Relaxed structures: P4/mmm MnGa(001) on Pnma NiGe(001)

7 cells of MnGa(001) on 3 of NiGe(001), with [120] along [1-10]; the film is strained by +4.2% and −2.1% in the plane and −1.1% along its normal. The learned potential PET-MAD placed the film on the substrate, for up to three pairs of terminations. DFT then relaxed up to 6 Å on each side of the interface, with the rest of the substrate held and the rest of the film rigid, and the same atoms of each slab alone.

The interface (28 Ga, 24 Ge, 28 Mn and 24 Ni atoms), relaxed in r2SCAN+rVV10:
104
Lattice="3.4257 5.3152 0 -6.8514 5.3152 0 0 0 38.4" pbc="T T F"
Ge 0.861 1.619 6.959
Ge -2.564 6.934 6.959
Ge 0.861 6.934 6.959
Ni -4.279 5.44 7.509
Ni -0.854 5.44 7.509
Ni 2.572 5.44 7.509
Ni -0.854 2.711 8.088
Ni -4.279 8.026 8.088
Ni -0.854 8.026 8.088
Ge -2.566 4.287 8.611
Ge 0.86 4.287 8.611
Ge -2.566 9.603 8.611
Ge -0.853 1.052 9.717
Ge -4.279 6.367 9.717
Ge -0.853 6.367 9.717
Ni -2.568 2.647 10.287
Ni 0.858 2.647 10.287
Ni -2.568 7.962 10.287
Ni -5.992 5.281 10.936
Ni -2.566 5.281 10.936
Ni 0.859 5.281 10.936
Ge -4.281 3.677 11.569
Ge -0.856 3.677 11.569
Ge -4.281 8.993 11.569
Ge 0.857 1.636 12.564
Ge -2.554 6.941 12.568
Ge 0.825 6.951 12.553
Ni -4.278 5.34 13.203
Ni -0.871 5.315 13.226
Ni 2.541 5.348 13.173
Ni -0.892 2.701 13.809
Ni -4.258 7.974 13.83
Ni -0.857 7.977 13.869
Ge -2.59 9.628 14.449
Ge 0.865 4.247 14.459
Ge -2.607 4.29 14.534
Ge -1.036 1.092 15.437
Ge -0.805 6.229 15.528
Ge -4.354 6.346 15.522
Ni -2.427 7.893 15.993
Ni 0.732 2.575 16.07
Ni -2.794 2.646 16.213
Ni -6.29 5.347 16.716
Ni 0.98 5.146 16.784
Ni -2.592 5.407 16.827
Ge -0.95 3.746 17.221
Ge -4.483 4.014 17.226
Ge -4.229 8.702 17.153
Mn -1.369 1.49 18.443
Mn -4.559 6.221 18.606
Mn -2.145 7.692 18.768
Mn 0.887 3.272 18.897
Mn -0.54 5.573 18.875
Mn -2.836 3.878 18.961
Mn -3.46 9.963 19.102
Ga 0.459 1.315 20.618
Ga -4.881 4.327 20.642
Ga -2.522 5.849 20.624
Ga -0.037 7.37 20.624
Ga -0.992 3.548 20.686
Ga 1.401 5.131 20.654
Ga -4.015 8.044 20.667
Mn 0.929 3.181 22.439
Mn -2.974 3.932 22.409
Mn -0.524 5.494 22.432
Mn -2.018 7.741 22.447
Mn -3.47 10.025 22.379
Mn -1.505 1.662 22.489
Mn -4.444 6.212 22.479
Ga 0.446 1.287 24.228
Ga -1.022 3.565 24.228
Ga -4.937 4.324 24.228
Ga 1.425 5.084 24.228
Ga -2.49 5.843 24.228
Ga -0.043 7.362 24.228
Ga -3.958 8.121 24.228
Mn -1.511 1.667 26.028
Mn 0.936 3.185 26.028
Mn -2.979 3.945 26.028
Mn -0.532 5.463 26.028
Mn -4.447 6.223 26.028
Mn -2 7.741 26.028
Mn -3.469 10.019 26.028
Ga 0.446 1.287 27.828
Ga -1.022 3.565 27.828
Ga -4.937 4.324 27.828
Ga 1.425 5.084 27.828
Ga -2.49 5.843 27.828
Ga -0.043 7.362 27.828
Ga -3.958 8.121 27.828
Mn -1.511 1.667 29.627
Mn 0.936 3.185 29.627
Mn -2.979 3.945 29.627
Mn -0.532 5.463 29.627
Mn -4.447 6.223 29.627
Mn -2 7.741 29.627
Mn -3.469 10.019 29.627
Ga 0.446 1.287 31.427
Ga -1.022 3.565 31.427
Ga -4.937 4.324 31.427
Ga 1.425 5.084 31.427
Ga -2.49 5.843 31.427
Ga -0.043 7.362 31.427
Ga -3.958 8.121 31.427

The strained slab of P4/mmm MnGa(001) alone (28 Ga and 28 Mn atoms), relaxed in r2SCAN+rVV10:
56
Lattice="3.4257 5.3152 0 -6.8514 5.3152 0 0 0 25.6" pbc="T T F"
Mn -1.517 1.656 6.556
Mn 0.93 3.174 6.556
Mn -2.985 3.934 6.556
Mn -0.538 5.452 6.556
Mn -4.453 6.212 6.556
Mn -2.006 7.73 6.556
Mn -3.474 10.008 6.556
Ga 0.441 1.276 8.325
Ga -1.027 3.554 8.325
Ga -4.942 4.313 8.325
Ga 1.42 5.073 8.325
Ga -2.495 5.832 8.325
Ga -0.049 7.351 8.325
Ga -3.964 8.11 8.325
Mn -1.517 1.656 10.104
Mn 0.93 3.174 10.104
Mn -2.985 3.934 10.104
Mn -0.538 5.452 10.104
Mn -4.453 6.212 10.104
Mn -2.006 7.73 10.104
Mn -3.474 10.008 10.104
Ga 0.441 1.276 11.9
Ga -1.027 3.554 11.9
Ga -4.942 4.313 11.9
Ga 1.42 5.073 11.9
Ga -2.495 5.832 11.9
Ga -0.049 7.351 11.9
Ga -3.964 8.11 11.9
Mn -1.517 1.656 13.7
Mn 0.93 3.174 13.7
Mn -2.985 3.934 13.7
Mn -0.538 5.452 13.7
Mn -4.453 6.212 13.7
Mn -2.006 7.73 13.7
Mn -3.474 10.008 13.7
Ga 0.441 1.276 15.5
Ga -1.027 3.554 15.5
Ga -4.942 4.313 15.5
Ga 1.42 5.073 15.5
Ga -2.495 5.832 15.5
Ga -0.049 7.351 15.5
Ga -3.964 8.11 15.5
Mn -1.517 1.656 17.299
Mn 0.93 3.174 17.299
Mn -2.985 3.934 17.299
Mn -0.538 5.452 17.299
Mn -4.453 6.212 17.299
Mn -2.006 7.73 17.299
Mn -3.474 10.008 17.299
Ga 0.441 1.276 19.099
Ga -1.027 3.554 19.099
Ga -4.942 4.313 19.099
Ga 1.42 5.073 19.099
Ga -2.495 5.832 19.099
Ga -0.049 7.351 19.099
Ga -3.964 8.11 19.099
